Relaxed surfaces of NbGe2 (P6222)

Miller indices refer to the conventional cell with roughly a = 5.0 Å, c = 6.8 Å. A slab's termination, or an adsorbate's site, needn't be the most stable one. Unless it was free, the lattice is the bulk crystal's, which may come from another functional.

A (0001) slab (12 Ge and 6 Nb atoms), relaxed in RPBE:
18
Lattice="5.0367 0 0 -2.5184 4.3619 0 0 0 26.2244" pbc="T T F"
Ge 0.073 1.567 7.223
Ge 2.445 2.795 7.223
Nb 2.518 0 7.506
Ge 3.846 0.732 9.616
Ge -1.328 3.63 9.616
Nb 1.259 2.181 9.735
Ge 1.254 0.699 11.964
Nb -1.259 2.181 11.958
Ge 1.264 3.663 11.964
Nb 2.518 0 14.266
Ge -0.022 1.436 14.26
Ge 2.54 2.926 14.26
Nb 1.259 2.181 16.489
Ge 3.808 0.665 16.608
Ge -1.289 3.697 16.608
Nb -1.259 2.181 18.718
Ge 1.321 0.847 19.001
Ge 1.198 3.515 19.001

A (0001) slab with H added as an adsorbate (36 Ge, 1 H and 18 Nb atoms), relaxed in RPBE with the first 27 atoms held:
55
Lattice="0 8.7239 0 -7.5551 4.3619 0 0 0 26.2244" pbc="T T F"
Ge -2.592 2.795 5.973
Ge -7.482 5.929 5.973
Ge -2.445 5.929 5.973
Ge -5.11 7.157 5.973
Ge -0.073 7.157 5.973
Ge -4.963 10.291 5.973
Nb -5.037 4.362 6.256
Nb 0 4.362 6.256
Nb -2.518 8.724 6.256
Ge -1.191 0.732 8.366
Ge -1.328 3.63 8.366
Ge -3.709 5.094 8.366
Ge -3.846 7.992 8.366
Ge -6.227 9.456 8.366
Ge -6.365 12.354 8.366
Nb -3.778 2.181 8.485
Nb -6.296 6.543 8.485
Nb -1.259 6.543 8.485
Nb -1.259 2.181 10.708
Ge -3.773 3.663 10.714
Ge -6.301 5.061 10.714
Ge -1.264 5.061 10.714
Nb -3.778 6.543 10.708
Ge -6.291 8.025 10.714
Ge -1.254 8.025 10.714
Ge -3.783 9.423 10.714
Nb -6.296 10.905 10.708
Ge -0.024 1.428 13.037
Ge -2.515 2.919 12.998
Nb -5.039 4.367 13.009
Ge -2.525 5.814 13.013
Ge -5.008 7.297 13.044
Nb -7.551 8.734 13.007
Nb -2.52 8.724 13.007
Ge -5.04 10.161 13.004
Ge -7.542 11.651 13.01
Nb -3.76 2.172 15.267
Ge -6.312 3.673 15.315
Ge -1.275 3.661 15.277
Ge -3.732 5.041 15.31
Nb -6.292 6.535 15.288
Nb -1.227 6.524 15.273
Ge -6.26 9.405 15.316
Ge -3.783 8.072 15.424
Ge -1.247 9.346 15.386
Nb -1.279 2.243 17.427
Nb -3.89 6.452 17.499
Nb -6.309 10.914 17.453
Ge -6.124 8.072 17.638
Ge -3.978 3.692 17.673
Ge -1.155 4.911 17.704
Ge -6.543 5.094 17.707
Ge -3.72 9.868 17.947
Ge -1.377 7.42 17.995
H -5.32 5.975 18.733

A (0001) slab with H added as an adsorbate (36 Ge, 1 H and 18 Nb atoms), relaxed in RPBE with the first 27 atoms held:
55
Lattice="0 8.7239 0 -7.5551 4.3619 0 0 0 26.2244" pbc="T T F"
Ge -2.592 2.795 5.973
Ge -7.482 5.929 5.973
Ge -2.445 5.929 5.973
Ge -5.11 7.157 5.973
Ge -0.073 7.157 5.973
Ge -4.963 10.291 5.973
Nb -5.037 4.362 6.256
Nb 0 4.362 6.256
Nb -2.518 8.724 6.256
Ge -1.191 0.732 8.366
Ge -1.328 3.63 8.366
Ge -3.709 5.094 8.366
Ge -3.846 7.992 8.366
Ge -6.227 9.456 8.366
Ge -6.365 12.354 8.366
Nb -3.778 2.181 8.485
Nb -6.296 6.543 8.485
Nb -1.259 6.543 8.485
Nb -1.259 2.181 10.708
Ge -3.773 3.663 10.714
Ge -6.301 5.061 10.714
Ge -1.264 5.061 10.714
Nb -3.778 6.543 10.708
Ge -6.291 8.025 10.714
Ge -1.254 8.025 10.714
Ge -3.783 9.423 10.714
Nb -6.296 10.905 10.708
Ge -0.01 1.443 12.995
Ge -2.49 2.942 13.031
Nb -5.029 4.365 13.018
Nb 0.001 4.357 13.008
Ge -2.535 5.791 13.036
Ge -5.019 7.283 12.996
Ge -0.002 7.275 13.014
Nb -2.515 8.729 13.014
Ge -5.065 10.153 13.021
Nb -6.285 6.529 15.222
Nb -3.786 10.9 15.24
Ge -1.232 0.738 15.323
Ge -6.342 3.685 15.308
Nb -1.267 6.558 15.295
Ge -3.797 8.028 15.292
Ge -1.279 3.689 15.406
Ge -3.741 4.997 15.396
Ge -6.291 9.368 15.383
Nb -3.762 6.611 17.459
Nb -6.278 10.965 17.467
Nb -1.273 2.122 17.592
Ge -5.906 5.008 17.68
Ge -4.08 9.361 17.682
Ge -3.693 3.336 17.842
Ge -6.44 7.775 17.77
Ge -1.287 8.197 17.755
Ge -1.242 5.669 18.004
H -1.303 1.984 19.398

A (0001) slab (36 Ge and 18 Nb atoms), relaxed in RPBE with the first 27 atoms held:
54
Lattice="0 8.7239 0 -7.5551 4.3619 0 0 0 26.2244" pbc="T T F"
Ge -2.592 2.795 5.973
Ge -7.482 5.929 5.973
Ge -2.445 5.929 5.973
Ge -5.11 7.157 5.973
Ge -0.073 7.157 5.973
Ge -4.963 10.291 5.973
Nb -5.037 4.362 6.256
Nb 0 4.362 6.256
Nb -2.518 8.724 6.256
Ge -1.191 0.732 8.366
Ge -1.328 3.63 8.366
Ge -3.709 5.094 8.366
Ge -3.846 7.992 8.366
Ge -6.227 9.456 8.366
Ge -6.365 12.354 8.366
Nb -3.778 2.181 8.485
Nb -6.296 6.543 8.485
Nb -1.259 6.543 8.485
Nb -1.259 2.181 10.708
Ge -3.773 3.663 10.714
Ge -6.301 5.061 10.714
Ge -1.264 5.061 10.714
Nb -3.778 6.543 10.708
Ge -6.291 8.025 10.714
Ge -1.254 8.025 10.714
Ge -3.783 9.423 10.714
Nb -6.296 10.905 10.708
Ge -0.035 1.418 13.03
Ge -2.517 2.909 13.005
Nb -5.044 4.36 13.018
Nb -0.002 4.356 13.012
Ge -2.52 5.811 13.013
Ge -5.002 7.299 13.029
Nb -2.522 8.724 13.004
Ge -5.052 10.16 13.008
Ge -7.542 11.646 13.021
Nb -6.29 6.537 15.24
Nb -3.792 2.192 15.267
Ge -1.294 3.65 15.299
Ge -3.738 5.047 15.307
Nb -1.239 6.517 15.291
Ge -6.266 9.393 15.318
Ge -6.325 3.696 15.357
Ge -3.788 8.077 15.395
Ge -1.248 9.357 15.386
Nb -1.225 2.224 17.456
Nb -3.825 6.48 17.467
Nb -6.309 10.873 17.455
Ge -4.076 3.776 17.725
Ge -1.097 4.901 17.725
Ge -6.481 5.211 17.74
Ge -6.044 8.004 17.693
Ge -3.692 9.897 17.909
Ge -1.314 7.458 17.97

A (0001) slab with N added as an adsorbate (36 Ge, 1 N and 18 Nb atoms), relaxed in RPBE with the first 27 atoms held:
55
Lattice="0 8.7239 0 -7.5551 4.3619 0 0 0 26.2244" pbc="T T F"
Ge -2.592 2.795 5.973
Ge -7.482 5.929 5.973
Ge -2.445 5.929 5.973
Ge -5.11 7.157 5.973
Ge -0.073 7.157 5.973
Ge -4.963 10.291 5.973
Nb -5.037 4.362 6.256
Nb 0 4.362 6.256
Nb -2.518 8.724 6.256
Ge -1.191 0.732 8.366
Ge -1.328 3.63 8.366
Ge -3.709 5.094 8.366
Ge -3.846 7.992 8.366
Ge -6.227 9.456 8.366
Ge -6.365 12.354 8.366
Nb -3.778 2.181 8.485
Nb -6.296 6.543 8.485
Nb -1.259 6.543 8.485
Nb -1.259 2.181 10.708
Ge -3.773 3.663 10.714
Ge -6.301 5.061 10.714
Ge -1.264 5.061 10.714
Nb -3.778 6.543 10.708
Ge -6.291 8.025 10.714
Ge -1.254 8.025 10.714
Ge -3.783 9.423 10.714
Nb -6.296 10.905 10.708
Ge -0.022 1.441 12.993
Nb -0.004 4.343 13.039
Nb -5.03 4.37 12.997
Ge -2.52 5.794 13.009
Ge -5.008 7.287 13.018
Nb -2.521 8.709 13.002
Ge -5.049 10.157 13.02
Ge -7.553 11.639 12.995
Ge -2.508 2.927 13.057
Nb -6.324 6.55 15.215
Ge -6.342 3.721 15.255
Ge -3.758 5.05 15.318
Nb -1.241 6.554 15.257
Ge -3.784 8.058 15.343
Ge -1.249 9.426 15.295
Nb -3.831 10.914 15.32
Ge -1.309 3.728 15.429
Ge -6.268 9.374 15.398
Nb -6.273 11.027 17.392
Nb -1.358 2.105 17.487
Nb -3.751 6.605 17.531
Ge -6.247 5.078 17.563
Ge -3.772 3.72 17.724
Ge -1.267 8.171 17.688
Ge -6.657 8.036 17.807
Ge -1.185 5.712 18.021
Ge -3.931 9.814 18.062
N -4.823 7.877 18.496
